Relaxed point defects in HgTe3Mg2 (P3m1)

Each is one defect in a periodic cell, named by the atoms that it adds and removes. Nearby atoms may have rearranged, and its site needn't be the most stable one. Unless it was free, the lattice is the bulk crystal's, which may come from another functional.

One Hg vacancy (Hg11Mg24Te36), relaxed in r2SCAN+rVV10:
71
Lattice="0 0 11.1543 13.7527 7.9401 0 -13.7527 7.9401 0" pbc="T T T"
Hg -6.86 3.996 0.04
Hg 6.86 3.996 0.04
Hg 0 8.143 0.033
Hg -2.038 11.969 0.061
Hg 2.038 11.969 0.061
Hg -8.709 7.614 0.236
Hg 8.709 7.614 0.236
Te 0 15.841 2.617
Te -2.267 3.967 2.698
Te 2.267 3.967 2.698
Te -4.615 7.928 2.807
Te 4.615 7.928 2.807
Te 0 7.967 2.839
Te -6.853 3.962 2.866
Te 6.853 3.962 2.866
Te -9.225 7.927 2.93
Te 9.225 7.927 2.93
Te -2.3 11.91 2.881
Te 2.3 11.91 2.881
Mg 0 2.529 3.535
Mg -2.299 6.588 3.626
Mg 2.299 6.588 3.626
Mg -4.508 2.684 3.71
Mg 4.508 2.684 3.71
Mg -6.885 6.611 3.748
Mg 6.885 6.611 3.748
Mg -4.588 10.573 3.705
Mg 4.588 10.573 3.705
Mg -2.12 14.58 3.746
Mg 2.12 14.58 3.746
Mg 0 10.605 3.755
Te 0 2.786 6.308
Te -2.327 6.653 6.431
Te 2.327 6.653 6.431
Te -4.48 2.604 6.538
Te 4.48 2.604 6.538
Te -6.86 6.609 6.536
Te 6.86 6.609 6.536
Te -4.626 10.606 6.512
Te 0 10.588 6.549
Te 4.626 10.606 6.512
Te -11.493 6.636 6.556
Te 11.493 6.636 6.556
Mg 0 5.381 7.303
Mg -2.091 1.363 7.419
Mg 2.091 1.363 7.419
Mg -9.183 5.329 7.39
Mg -4.555 5.269 7.379
Mg 4.555 5.269 7.379
Mg 9.183 5.329 7.39
Mg -6.929 9.269 7.369
Mg -2.316 9.277 7.379
Mg 2.316 9.277 7.379
Mg 6.929 9.269 7.369
Mg 0 13.203 7.539
Te 0 5.531 10.082
Te -1.407 1.269 10.194
Te 1.407 1.269 10.194
Te -4.514 5.197 10.171
Te 4.514 5.197 10.171
Te -6.861 9.269 10.176
Te -2.334 9.339 10.175
Te 2.334 9.339 10.175
Te 6.861 9.269 10.176
Te -4.526 13.136 10.196
Te 4.526 13.136 10.196
Te 0 13.548 10.286
Hg -2.104 3.9 10.978
Hg 2.104 3.9 10.978
Hg -4.526 7.858 11.127
Hg 4.526 7.858 11.127
